Relaxed structures from a DFT study of an O vacancy near the interface of amorphous Hf0.5Zr0.5O2 on amorphous SiO2

They can include metastable forms and reference structures, such as a clean host or a free molecule. Learned potentials proposed many of the starting structures, and made any amorphous part.

A periodic cell (Hf20O149Si35Zr20, charge +1, net moment 1 μB), relaxed in HSE06:
224
Lattice="11 0 0 0 11 0 0 0 24.4819" pbc="T T T"
O 7.015 3.749 0.036
Hf 8.002 7.445 0.036
Si 7.973 2.44 0.171
Zr 3.317 10.808 0.261
O 0.806 8.713 0.441
O 1.151 3.353 0.564
O 7.03 1.321 0.934
Hf 4.308 7.599 0.938
O 9.283 2.887 1.053
Zr 10.582 4.739 1.113
O 6.21 8.099 1.13
Hf 10.798 10.319 1.192
O 1.554 0.309 1.281
O 9.033 8.804 1.293
Zr 7.304 10.181 1.437
O 8.663 5.973 1.471
O 9.107 0.224 1.923
O 3.978 0.919 1.899
O 3.47 9.334 1.881
Zr 2.228 2.176 2.074
O 0.615 5.959 2.288
O 4.205 3.395 2.522
O 3.401 6.746 2.531
Hf 5.67 1.99 2.733
O 0.189 9.126 2.893
O 5.87 10.85 2.915
O 0.236 1.717 2.994
O 7.383 3.06 2.975
Hf 9.271 1.973 3.066
O 9.79 4.222 3.186
Hf 7.846 5.042 3.16
O 7.554 9.166 3.219
Hf 1.633 7.683 3.277
Zr 9.331 8.282 3.327
O 1.731 3.66 3.444
Zr 3.719 10.519 3.528
O 5.909 5.51 3.641
Zr 3.886 5.04 3.706
O 2.55 1.08 3.94
O 8.209 0.643 4.315
Zr 0.354 5.065 4.333
O 8.314 6.691 4.296
O 10.917 7.187 4.428
O 2.684 8.853 4.521
O 5.317 1.726 4.66
O 2.152 6.059 4.677
Zr 6.72 10.1 4.822
Hf 1.115 2.072 4.977
O 9.976 2.416 5.176
O 9.226 9.109 5.242
O 4.721 10.155 5.196
O 3.837 3.931 5.417
O 7.593 4.457 5.412
O 6.159 8.183 5.445
O 0.267 0.248 5.581
Zr 6.491 6.245 5.662
O 4.442 6.332 5.654
O 1.197 3.931 5.87
O 10.132 5.378 5.98
Zr 9.194 0.459 6.06
Zr 9.773 7.379 6.212
Hf 4.099 8.385 6.161
Hf 4.423 2.213 6.379
Zr 9.028 3.706 6.539
O 2.401 1.644 6.636
Hf 2.677 5.184 6.68
O 7.319 10.698 6.672
O 8.045 6.768 7.104
Zr 0.893 10.128 7.067
O 8.355 1.905 7.176
O 0.373 8.101 7.269
O 2.815 9.715 7.299
O 4.881 0.549 7.535
O 3.079 7.023 7.564
O 5.867 2.865 7.672
O 9.887 10.386 7.69
O 5.059 8.718 7.904
O 3.358 3.702 8.013
O 1.104 5.546 8.123
O 0.04 2.981 8.217
O 5.743 5.694 8.172
Zr 6.759 0.956 8.257
O 8.906 4.366 8.432
Zr 1.829 2.195 8.561
O 1.012 0.307 8.682
Hf 4.02 10.33 8.946
Hf 7.696 5.963 8.976
Hf 1.561 7.414 8.957
Hf 5.072 3.947 9.322
Hf 4.828 7.305 9.307
Zr 10.782 4.598 9.422
O 3.374 1.274 9.554
O 6.051 10.415 9.621
O 8.42 1.125 9.674
O 3.124 8.499 9.705
Zr 10.118 10.8 9.683
O 6.859 7.546 9.792
O 9.507 6.333 9.913
O 0.296 8.82 9.897
O 3.757 5.735 10.025
O 5.941 2.139 10.153
O 6.899 4.508 10.216
O 1.355 3.485 10.457
O 8.923 9.331 10.455
O 1.025 6.219 10.61
Hf 7.918 2.78 10.748
O 9.784 3.558 11.024
O 10.874 0.848 11.12
O 3.981 3.568 11.089
Zr 10.115 7.79 11.141
Zr 7.011 9.264 11.07
O 3.854 10.518 11.228
O 5.077 8.179 11.259
Hf 4.218 1.601 11.451
Hf 2.513 4.979 11.452
Hf 0.26 2.513 12.039
Si 4.094 9.176 12.056
O 7.326 10.778 12.246
O 2.39 1.783 12.434
O 7.808 2.304 12.614
O 8.17 7.961 12.551
O 0.054 7.747 12.848
O 2.834 8.582 12.902
O 5.401 1.399 13.017
Si 6.965 1.03 13.184
O 0.892 4.227 13.158
O 3.163 5.638 13.181
O 5.138 9.57 13.288
Si 1.919 1.329 13.939
O 0.365 1.673 13.876
O 5.056 7.051 14.152
Si 8.115 7.699 14.158
O 2.219 10.767 14.188
Si 2.418 9.218 14.322
Si 4.108 5.765 14.438
O 7.839 6.116 14.437
Si 10.999 7.599 14.439
O 9.618 4.132 14.457
Si 5.365 8.559 14.507
Si 0.212 4.522 14.619
O 7.398 0.646 14.693
O 4.968 4.421 14.664
O 0.324 6.109 14.904
O 9.517 8.088 14.896
O 6.915 8.578 14.916
O 2.838 2.12 14.987
O 1.205 8.518 15.064
Si 8.434 4.871 15.285
O 3.842 9.091 15.38
O 7.236 3.878 15.752
O 3.452 6.142 15.889
O 0.774 3.844 15.996
Si 5.645 3.817 16.009
O 9.672 0.637 16.206
Si 8.049 0.813 16.154
O 5.111 2.306 16.292
Si 3.542 1.916 16.418
O 9.179 5.417 16.596
O 3.307 0.364 16.84
Si 3.757 9.845 16.956
O 7.687 10.564 17.141
O 0.805 1.479 17.267
Si 1.191 3.054 17.346
O 5.121 4.696 17.28
Si 4.206 6.031 17.325
O 5.29 9.852 17.269
O 2.815 2.961 17.432
Si 10.392 0.816 17.64
O 5.272 7.228 17.631
O 2.813 8.923 17.84
Si 8.992 5.727 18.148
Si 6.568 10.154 18.183
O 7.546 6.33 18.364
O 3.092 6.303 18.469
O 9.573 1.89 18.551
O 10.147 6.745 18.583
O 10.533 10.518 18.598
O 0.505 3.615 18.723
Si 6.389 7.287 18.825
O 9.009 4.388 19.017
Si 2.735 7.797 19.036
O 6.931 8.795 18.953
O 6.254 0.303 19.262
Si 10.038 3.216 19.349
O 1.274 7.748 19.63
Si 10.762 7.331 19.942
Si 10.051 10.264 20.135
O 3.748 8.309 20.194
O 5.836 6.811 20.263
O 10.015 8.682 20.396
O 8.567 10.805 20.403
Si 7.15 0.533 20.59
O 7.364 2.106 20.795
O 9.852 2.964 20.952
O 10.593 6.232 21.126
O 0.065 0.014 21.154
Si 4.716 7.493 21.218
Si 8.424 2.879 21.736
O 6.373 10.916 21.85
O 3.821 6.345 21.903
O 7.805 4.328 22.075
O 5.424 8.508 22.27
O 1.056 7.597 22.615
Si 0.51 0.367 22.66
O 1.054 1.902 22.709
O 5.191 4.279 22.723
Si 10.689 6.665 22.696
O 2.585 4.151 22.917
Si 3.865 5.165 23.024
Si 6.115 9.806 22.968
O 1.803 10.318 23.017
O 8.507 2.071 23.155
Si 6.684 4.662 23.202
O 9.409 7.494 23.16
O 6.786 6.198 23.594
Si 1.651 8.712 23.579
Si 1.953 2.863 23.665
O 10.465 0.006 23.803
O 10.8 5.453 23.776
O 7.449 9.43 23.825
O 3.218 8.607 23.975
O 5.194 10.46 24.136
O 3.062 1.896 24.343
O 3.966 5.894 24.455

A periodic cell (Hf20O149Si35Zr20), relaxed in HSE06:
224
Lattice="11 0 0 0 11 0 0 0 24.4819" pbc="T T T"
O 7.052 3.708 0.105
Hf 8 7.384 0.147
Si 8.014 2.401 0.227
Zr 3.292 10.761 0.274
O 0.759 8.688 0.478
O 1.173 3.295 0.575
Hf 4.306 7.582 0.927
O 7.043 1.28 0.952
O 9.313 2.834 1.126
Zr 10.611 4.678 1.185
O 6.213 8.049 1.203
O 1.564 0.263 1.311
Hf 10.786 10.299 1.265
O 9.028 8.77 1.371
O 8.689 5.917 1.547
Zr 7.289 10.136 1.48
O 3.974 0.89 1.914
O 3.448 9.287 1.91
O 9.083 0.184 1.983
Zr 2.217 2.121 2.102
O 0.649 5.912 2.331
O 4.216 3.378 2.536
O 3.425 6.708 2.513
Hf 5.675 1.964 2.744
O 0.209 9.094 2.949
O 5.868 10.823 2.943
O 0.233 1.6 3.028
O 7.396 3.019 3.015
Hf 9.284 1.927 3.133
Hf 7.885 4.995 3.242
O 9.822 4.171 3.253
Hf 1.662 7.647 3.306
O 7.557 9.146 3.288
Zr 9.343 8.268 3.408
O 1.669 3.573 3.455
Zr 3.732 10.479 3.55
Zr 3.969 5.045 3.705
O 5.958 5.499 3.662
O 2.562 1.034 3.968
O 8.232 0.609 4.378
Zr 0.389 5.023 4.387
O 8.348 6.669 4.362
O 10.941 7.137 4.468
O 2.747 8.797 4.542
O 5.353 1.705 4.674
O 2.203 6.019 4.668
Zr 6.723 10.106 4.872
Hf 1.142 2.03 5.025
O 10.012 2.381 5.228
O 4.727 10.168 5.241
O 9.27 9.088 5.309
O 3.898 3.909 5.391
O 7.643 4.438 5.455
O 6.185 8.18 5.498
O 0.308 0.207 5.677
Zr 6.543 6.236 5.736
O 4.496 6.313 5.651
O 1.279 3.912 5.878
Zr 9.231 0.395 6.115
O 10.183 5.335 6.082
Hf 4.157 8.384 6.205
Zr 9.836 7.344 6.279
Hf 4.471 2.216 6.402
Zr 9.061 3.664 6.618
O 2.452 1.657 6.66
Hf 2.771 5.18 6.656
O 7.332 10.68 6.718
O 8.07 6.77 7.13
O 8.401 1.861 7.209
O 0.485 8.068 7.194
Zr 0.902 10.114 7.202
O 2.837 9.716 7.393
O 3.156 7.04 7.507
O 4.907 0.571 7.59
O 5.939 2.9 7.652
O 9.874 10.332 7.774
O 3.456 3.701 8
O 5.116 8.726 7.96
O 0.062 3.047 8.119
O 1.273 5.531 8.104
O 5.843 5.773 8.189
Zr 6.79 0.99 8.287
O 8.834 4.26 8.546
Zr 1.867 2.248 8.575
O 0.968 0.43 8.704
Hf 1.692 7.436 8.867
Hf 7.815 6.034 9.029
Hf 4.058 10.339 9.02
Hf 5.141 4.016 9.317
Zr 10.859 4.639 9.322
O 9.799 6.494 9.396
Hf 4.939 7.377 9.432
O 3.368 1.264 9.591
O 6.099 10.435 9.64
O 8.458 1.125 9.694
O 3.223 8.501 9.727
O 0.452 8.929 9.687
Zr 10.155 10.788 9.765
O 6.959 7.597 9.894
O 3.839 5.787 10.008
O 5.993 2.209 10.118
O 6.918 4.617 10.263
O 1.435 3.564 10.381
O 1.132 6.296 10.584
Hf 8.005 2.898 10.65
O 9.102 9.284 10.736
O 9.868 3.683 10.973
Zr 10.46 7.683 11.03
O 10.912 0.935 11.117
O 4.017 3.64 11.093
Zr 7.092 9.371 11.065
O 5.163 8.339 11.412
O 3.933 10.58 11.377
Hf 4.215 1.667 11.477
Hf 2.644 5.093 11.53
Hf 0.318 2.624 11.963
O 9.016 6.686 12.07
O 7.333 10.954 12.152
Si 4.255 9.328 12.345
O 2.401 1.862 12.449
O 7.879 2.456 12.525
O 0.412 7.91 12.72
O 5.452 1.612 12.993
Si 7.007 1.212 13.099
O 1.029 4.346 13.075
O 3.553 5.978 13.054
O 7.368 8.324 13.148
O 3.033 8.717 13.211
Si 8.448 7.125 13.488
O 5.294 9.821 13.524
O 0.319 1.868 13.822
Si 1.847 1.403 13.936
O 1.99 10.841 14.156
O 9.62 4.197 14.35
O 7.731 5.944 14.316
Si 0.123 7.622 14.272
Si 6.283 8.814 14.332
Si 4.387 6.158 14.422
Si 0.222 4.569 14.509
O 5.438 7.422 14.506
O 9.523 7.849 14.475
O 7.466 0.823 14.597
Si 2.39 9.358 14.566
O 5.084 4.706 14.672
O 0.442 6.138 14.776
O 2.755 2.155 15.017
O 1.067 8.619 15.106
Si 8.386 4.784 15.243
Si 7.519 10.633 15.674
O 7.187 3.831 15.814
O 3.498 6.403 15.777
O 3.446 9.364 15.796
O 0.64 3.841 15.885
Si 5.572 3.979 16.038
O 4.876 2.552 16.384
O 8.984 10.775 16.418
Si 3.348 2.036 16.509
O 9.097 5.426 16.54
O 6.443 10.96 16.825
O 0.135 1.398 16.882
O 3.134 0.554 17.086
Si 0.774 2.892 17.176
Si 4.202 6.303 17.235
O 5.056 4.916 17.276
Si 3.314 9.981 17.289
Si 9.858 0.603 17.523
O 2.369 2.892 17.477
O 5.327 7.442 17.49
Si 8.861 5.682 18.105
O 2.236 9.123 18.139
O 4.593 9.842 18.228
O 9.008 1.754 18.325
O 7.564 6.55 18.338
Si 6.093 10.351 18.259
O 3.104 6.566 18.387
O 0.028 3.409 18.523
O 10.119 6.498 18.665
Si 6.404 7.551 18.692
O 6.992 9.062 18.654
O 10.326 10.571 18.683
O 8.601 4.293 18.877
Si 9.572 3.046 19.145
Si 2.536 7.887 19.163
O 6.232 0.471 19.377
O 1.175 7.478 19.845
Si 10.626 7.19 20.017
O 5.819 7.155 20.145
Si 9.925 10.201 20.209
O 9.886 8.596 20.34
O 3.531 8.342 20.373
O 8.486 10.794 20.614
Si 7.054 0.506 20.744
O 9.606 2.819 20.763
O 7.15 2.069 21.063
Si 4.653 7.524 21.208
O 10.995 10.883 21.223
O 10.403 6.161 21.251
Si 8.349 2.844 21.792
O 3.921 6.213 21.8
O 6.229 10.788 21.915
O 7.815 4.322 22.146
O 5.346 8.402 22.399
Si 0.46 0.319 22.7
O 1.011 1.86 22.713
O 1.018 7.522 22.677
O 5.207 4.203 22.816
Si 10.636 6.617 22.788
O 2.594 4.092 22.911
Si 3.876 5.115 23
O 1.755 10.277 23.05
Si 6.076 9.695 23.064
O 8.59 2.078 23.215
Si 6.691 4.623 23.283
O 9.404 7.491 23.283
Si 1.598 8.672 23.613
Si 1.95 2.805 23.658
O 6.776 6.154 23.688
O 10.768 5.396 23.852
O 7.446 9.358 23.871
O 10.444 10.996 23.881
O 3.167 8.592 24.002
O 3.058 1.816 24.304
O 5.21 10.339 24.286
O 3.925 5.91 24.399

A periodic cell (Hf40O299Si70Zr40, charge +2), relaxed in HSE06:
449
Lattice="11 11 0 -11 11 0 0 0 24.4819" pbc="T T T"
Hf -3.006 7.379 0.141
O -3.937 14.716 0.113
O 7.02 14.735 0.063
Hf -3.014 18.435 0.081
Zr 3.309 10.786 0.24
Si -2.988 13.398 0.219
Si 7.986 13.434 0.187
Zr -7.717 10.767 0.297
O 0.755 19.697 0.448
O 0.816 8.683 0.529
O 1.175 3.319 0.581
O 1.151 14.334 0.576
Hf 4.309 7.587 0.917
O 7.032 12.306 0.925
Hf -6.697 7.588 0.958
O -3.948 12.285 0.975
O -1.707 2.865 1.084
O 6.205 8.116 1.137
O -1.685 13.841 1.109
Zr -0.412 4.69 1.164
O -4.785 8.009 1.237
Zr -0.388 15.709 1.169
Hf -0.215 21.307 1.224
Hf -0.196 10.297 1.282
O -9.44 11.278 1.32
O 1.57 11.278 1.329
O -1.965 19.81 1.305
O -1.971 8.751 1.398
Zr 7.315 10.181 1.442
O -2.327 5.893 1.512
Zr -3.707 10.128 1.504
O -2.327 17.006 1.552
O 3.522 9.338 1.854
O 9.098 11.223 1.941
O -7.027 11.89 1.924
O 3.987 11.918 1.887
O -7.617 9.273 1.954
O -1.9 11.18 2.005
Zr -8.767 13.154 2.093
Zr 2.225 13.152 2.081
O 0.618 5.935 2.336
O 0.64 16.947 2.321
O 3.405 6.736 2.516
O -6.779 14.375 2.522
O 4.204 14.392 2.525
O 3.415 17.719 2.545
Hf -5.314 12.963 2.733
Hf 5.672 12.987 2.725
O 5.881 10.848 2.918
O 0.186 20.108 2.913
O 0.237 1.679 3.012
O 0.2 9.103 2.982
O -5.143 10.82 2.954
O 0.241 12.659 3.03
O -3.601 14.034 3.018
O 7.391 14.038 2.985
Hf -1.722 1.962 3.094
Hf -1.721 12.94 3.117
O -1.2 4.189 3.239
Hf -3.148 5.014 3.208
O 7.567 9.154 3.227
O -1.188 15.203 3.226
Hf -3.128 16.02 3.205
Hf 1.62 7.636 3.294
O -3.451 9.155 3.314
Hf 1.663 18.691 3.296
Zr -1.668 19.242 3.327
O 1.705 3.627 3.449
Zr -1.667 8.278 3.434
Zr 3.733 10.515 3.503
O 1.705 14.626 3.454
Zr -7.283 10.498 3.558
O -5.057 16.491 3.643
Zr 3.941 5.046 3.679
O -5.079 5.495 3.665
Zr 3.916 16.035 3.711
O -8.436 12.069 3.964
O 2.573 12.071 3.959
O -2.678 6.666 4.343
O 8.22 11.631 4.327
Zr 0.357 5.034 4.384
O -2.779 11.622 4.386
Zr 0.377 16.058 4.364
O -2.673 17.677 4.353
O -0.066 18.176 4.444
O -0.083 7.134 4.492
O 2.735 8.829 4.496
O -8.318 8.839 4.589
O 2.175 6.034 4.678
O -5.64 12.691 4.669
O 5.337 12.734 4.657
O 2.176 17.048 4.691
Zr 6.736 10.095 4.821
Zr -4.297 10.12 4.877
Hf 1.129 2.059 4.989
Hf 1.134 13.056 5.004
O -1.011 2.415 5.217
O -6.294 10.169 5.246
O 4.73 10.186 5.198
O -1.003 13.396 5.214
O -1.763 20.107 5.242
O -1.738 9.075 5.346
O 3.898 3.903 5.38
O -3.4 4.435 5.432
O 6.162 8.172 5.412
O 3.849 14.923 5.419
O -4.838 8.19 5.499
O -3.374 15.45 5.456
O 4.468 6.33 5.587
O -10.715 11.229 5.563
Zr -4.494 6.244 5.704
O 0.289 11.234 5.658
Zr -4.47 17.226 5.715
O 4.461 17.322 5.674
O 1.265 3.918 5.876
O 1.227 14.926 5.886
O -0.848 16.38 6.028
O -0.839 5.326 6.096
Hf 4.137 8.401 6.083
Zr -1.784 11.429 6.119
Zr 9.22 11.422 6.055
Hf -6.872 8.386 6.213
Zr -1.187 18.396 6.225
Zr -1.181 7.34 6.315
Hf -6.544 13.188 6.376
Hf 4.443 13.219 6.374
Zr -2.001 3.683 6.588
Hf 2.766 5.16 6.62
O -8.573 12.628 6.639
Zr -1.928 14.695 6.581
O -3.669 10.696 6.727
O 7.329 10.681 6.678
O 2.428 12.65 6.668
Hf 2.714 16.201 6.674
O -2.965 6.731 7.117
Zr -10.064 10.139 7.06
O 0.498 8.079 7.187
Zr 0.882 10.137 7.175
O -2.586 12.893 7.241
O 8.361 12.87 7.163
O -2.921 17.846 7.158
O 0.427 19.12 7.246
O 2.794 9.627 7.447
O -8.161 9.72 7.372
O 3.257 7.009 7.536
O -6.109 11.561 7.588
O 4.883 11.563 7.577
O -5.076 13.854 7.643
O 5.901 13.899 7.632
O 3.123 18.042 7.556
O 9.93 10.38 7.687
O 5.137 8.783 7.815
O -1.12 10.337 7.774
O 3.435 3.667 7.979
O -5.905 8.742 7.958
O 3.4 14.721 8.027
O -5.141 16.685 8.002
O 0.076 3.026 8.143
O 1.287 5.572 8.062
O 1.158 16.592 8.111
O -5.189 5.763 8.201
Zr 6.776 11.984 8.236
O 0.074 14.056 8.2
Zr -4.216 11.973 8.281
O -2.103 15.386 8.471
Zr 1.876 2.22 8.561
O -2.192 4.218 8.571
Zr 1.857 13.243 8.587
O -9.97 11.367 8.652
O 0.969 11.418 8.706
Hf 1.709 7.474 8.836
Hf 1.64 18.466 8.928
Hf -3.208 6.038 9.033
Hf 4.856 7.239 9.039
Hf -6.962 10.343 9.015
Hf 4.074 10.312 8.992
Hf -3.233 17.017 9.01
Zr -0.135 4.643 9.289
O -1.192 6.507 9.274
Hf -5.868 14.919 9.301
Hf 5.115 15.027 9.304
Hf -6.104 7.368 9.398
Zr -0.155 15.666 9.394
O 6.102 10.384 9.63
O 8.45 12.136 9.621
O 3.365 12.221 9.618
O -7.632 12.281 9.606
O -7.818 8.526 9.725
O 0.486 8.921 9.704
O -4.915 10.442 9.651
Zr 10.193 10.857 9.666
O -2.551 12.087 9.724
O -4.064 7.615 9.843
O 3.38 8.437 9.785
Zr -0.831 10.781 9.772
O -1.415 17.435 9.813
O 0.4 19.91 9.846
O 6.673 7.502 9.928
O 3.866 5.722 9.95
O 3.787 16.804 10.031
O -5.016 13.167 10.13
O 5.984 13.206 10.093
O -4.087 15.556 10.186
O -4.112 4.619 10.257
O 1.421 3.57 10.409
O 9.029 9.367 10.446
O 1.417 14.581 10.428
O 1.127 6.292 10.497
Hf 8.048 13.93 10.526
O 1.067 17.304 10.608
O -1.899 9.264 10.714
Hf -3.031 13.823 10.7
O -1.121 3.724 10.963
Zr -0.576 7.639 10.966
Zr 7.134 9.289 10.971
Zr -3.917 9.362 11.043
O -1.179 14.644 10.996
O -0.082 0.98 11.066
O -0.081 11.923 11.136
O -6.977 14.604 11.079
O 4.01 14.654 11.091
Zr -0.685 18.796 11.126
O -5.875 8.313 11.335
Hf 2.622 5.058 11.408
O -7.102 10.568 11.356
O 4.021 10.573 11.406
Hf 4.243 12.706 11.448
Hf -6.829 12.641 11.519
Hf 2.599 16.097 11.549
O -2.081 6.573 11.871
Hf 0.283 2.639 12.021
Hf 0.305 13.619 11.981
O 5.446 8.466 12.252
Si -6.789 9.279 12.272
O 7.275 10.703 12.317
O -3.646 10.865 12.256
O -2.511 18.778 12.344
O 2.425 12.855 12.449
O 7.997 13.277 12.361
O -8.622 12.891 12.502
Si 4.143 9.528 12.579
O -3.17 13.399 12.562
O 0.356 7.682 12.668
O 0.263 18.723 12.823
O -3.75 8.134 13.006
Si 7.062 12.137 13.001
O -5.575 12.516 13.008
O 5.527 12.574 12.953
O 3.315 5.84 13.069
O -8.019 8.67 13.124
O 2.841 8.764 13.147
O 1.022 15.356 13.086
O 3.488 16.869 13.147
O 0.903 4.308 13.179
Si -4.015 12.144 13.164
Si -2.659 6.935 13.31
O -5.746 9.696 13.472
O 0.346 12.908 13.85
O 0.295 1.815 13.872
Si 5.748 8.519 13.947
Si -2.627 18.594 13.949
O 4.924 9.92 14.006
Si -9.169 12.373 13.979
Si 1.877 12.447 13.951
O -3.327 5.712 14.125
O -9.052 10.792 14.085
Si -0.008 7.529 14.221
Si -4.799 8.615 14.201
O 1.989 10.887 14.202
O -1.615 7.66 14.313
O -1.361 15.19 14.312
Si 4.133 5.899 14.434
O 7.253 8.69 14.442
O -3.104 17.107 14.352
Si 0.165 18.573 14.415
O 5.191 7.136 14.456
O -5.598 7.258 14.483
Si -8.563 9.341 14.508
Si 2.18 9.351 14.541
O 7.635 11.956 14.545
Si 0.24 15.528 14.54
Si 4.349 17.007 14.496
O -6.068 15.506 14.617
O -1.366 4.134 14.653
Si 0.228 4.559 14.657
O -3.577 11.872 14.689
O 5.051 15.559 14.752
O -1.342 19.035 14.809
O 0.404 6.142 14.902
O 0.429 17.085 14.9
O 0.776 8.712 14.97
O 2.818 13.194 15.007
O -8.229 13.034 15.095
O 1.205 19.543 15.137
Si -2.553 15.841 15.213
Si -2.684 4.808 15.315
O -3.907 9.318 15.344
O -7.472 9.425 15.695
O -3.803 14.92 15.693
O 3.33 6.173 15.826
O 3.174 9.15 15.791
Si -3.368 10.791 15.846
Si 8.036 11.221 15.829
O 0.677 14.793 15.905
O 7.198 14.762 15.9
O 3.573 17.323 15.901
O 0.779 3.893 16.03
Si -5.403 14.915 15.976
Si 5.575 14.847 16.113
O -5.955 13.43 16.303
O -1.844 10.879 16.396
O 9.495 11.234 16.364
O 4.947 13.372 16.418
O -2.22 5.75 16.545
Si -7.487 12.977 16.527
Si 3.372 12.966 16.505
O -1.804 16.332 16.551
O 6.948 10.59 16.72
O 3.04 11.473 16.983
O 0.268 12.401 16.975
O 0.623 1.475 17.13
O -4.28 11.168 17.116
Si -7.554 9.939 17.227
Si 3.301 9.913 17.201
O -7.674 11.535 17.201
Si 0.863 13.906 17.233
O -5.948 15.825 17.221
Si 1.112 3.034 17.343
Si 4.097 6.147 17.261
Si 4.356 17.205 17.324
O 5.041 15.728 17.371
O 2.716 3.009 17.502
O -5.361 7.178 17.497
O 2.467 13.877 17.493
O 5.163 7.34 17.565
Si -1.03 11.634 17.581
Si -0.669 0.727 17.701
O 4.763 9.897 17.823
O -6.204 9.609 17.995
Si -2.059 5.777 18.144
O -8.649 9.116 18.086
Si 6.263 10.183 18.148
Si -2.151 16.647 18.084
O -3.555 17.38 18.116
O 2.364 9.1 18.222
Si -4.803 10.28 18.335
O 2.997 6.423 18.418
O -1.884 12.784 18.371
O -1.576 1.791 18.505
O 3.319 17.607 18.483
O -0.719 6.553 18.589
O 0.123 14.453 18.575
O 0.391 3.506 18.724
O -2.105 4.275 18.706
Si 6.341 7.353 18.678
O 6.955 8.857 18.719
O -3.867 9.003 18.671
O -0.643 10.562 18.726
O -1.013 17.603 18.665
O -0.441 21.474 18.67
Si -4.471 7.503 18.81
O -3.258 6.494 18.887
O -2.327 15.301 18.938
Si 2.598 7.818 19.188
O 6.443 11.4 19.154
Si -1.333 14.072 19.198
Si 2.604 18.904 19.152
Si -1.11 3.165 19.256
O -4.97 11.223 19.61
O 1.209 18.385 19.678
Si -0.311 7.216 20.006
O 1.243 7.545 19.95
Si -0.328 18.171 19.991
O 5.89 6.914 20.167
O -5.255 7.26 20.194
Si -1.09 10.191 20.237
Si 10.077 10.181 20.205
O 3.709 8.273 20.283
O -1.098 8.587 20.349
O -7.539 8.442 20.433
O -0.964 19.599 20.411
O 8.617 10.766 20.485
O -2.555 10.748 20.616
Si 7.191 11.484 20.58
Si -3.966 11.49 20.825
O -1.324 13.837 20.814
O -1.267 3 20.863
O -3.789 13.076 20.943
O 7.311 13.05 20.874
O -0.571 6.164 21.219
Si 4.752 7.445 21.2
O -10.906 10.947 21.199
O -0.532 17.138 21.223
Si -6.399 7.63 21.258
O -0.042 10.89 21.262
O 6.329 10.765 21.72
Si -2.628 2.883 21.75
O 3.931 6.221 21.846
Si -2.638 13.838 21.771
O 3.878 17.32 21.868
O -3.261 4.322 22.081
O -3.183 15.308 22.138
O -4.688 10.971 22.16
O 5.447 8.395 22.324
O -5.674 8.537 22.408
O 1.024 18.561 22.637
O 1.039 1.891 22.716
O 1.006 7.524 22.705
Si 0.449 11.324 22.727
Si -10.492 11.352 22.698
O 1 12.866 22.733
Si -0.372 6.614 22.766
O -5.782 15.19 22.821
O 5.158 15.249 22.787
Si -0.353 17.643 22.754
O 2.605 4.107 22.923
Si 6.103 9.752 22.939
O 2.557 15.139 22.914
Si 3.896 5.108 23.028
Si 3.839 16.166 23.016
O -9.209 10.303 23.061
O 1.747 10.277 23.072
Si -4.35 4.652 23.241
Si -4.915 9.754 23.157
O -2.453 13.055 23.197
O 8.541 13.096 23.171
O -1.611 18.508 23.21
O -1.606 7.482 23.269
Si -4.297 15.616 23.28
O -4.239 6.183 23.645
Si 1.613 8.665 23.633
Si 1.615 19.687 23.598
Si 1.962 2.829 23.672
Si 1.928 13.841 23.658
O -4.214 17.151 23.675
O -0.25 5.386 23.828
O 7.431 9.438 23.834
O 10.458 11.017 23.841
O -0.231 16.449 23.85
O -3.542 9.354 23.925
O -0.56 10.993 23.911
O -7.824 8.603 24.018
O 3.193 8.575 23.973
O 5.15 10.469 24.039
O -7.938 12.835 24.333
O 3.035 12.868 24.33
O 3.955 5.883 24.436
O -5.766 10.308 24.437
O 3.911 16.917 24.44
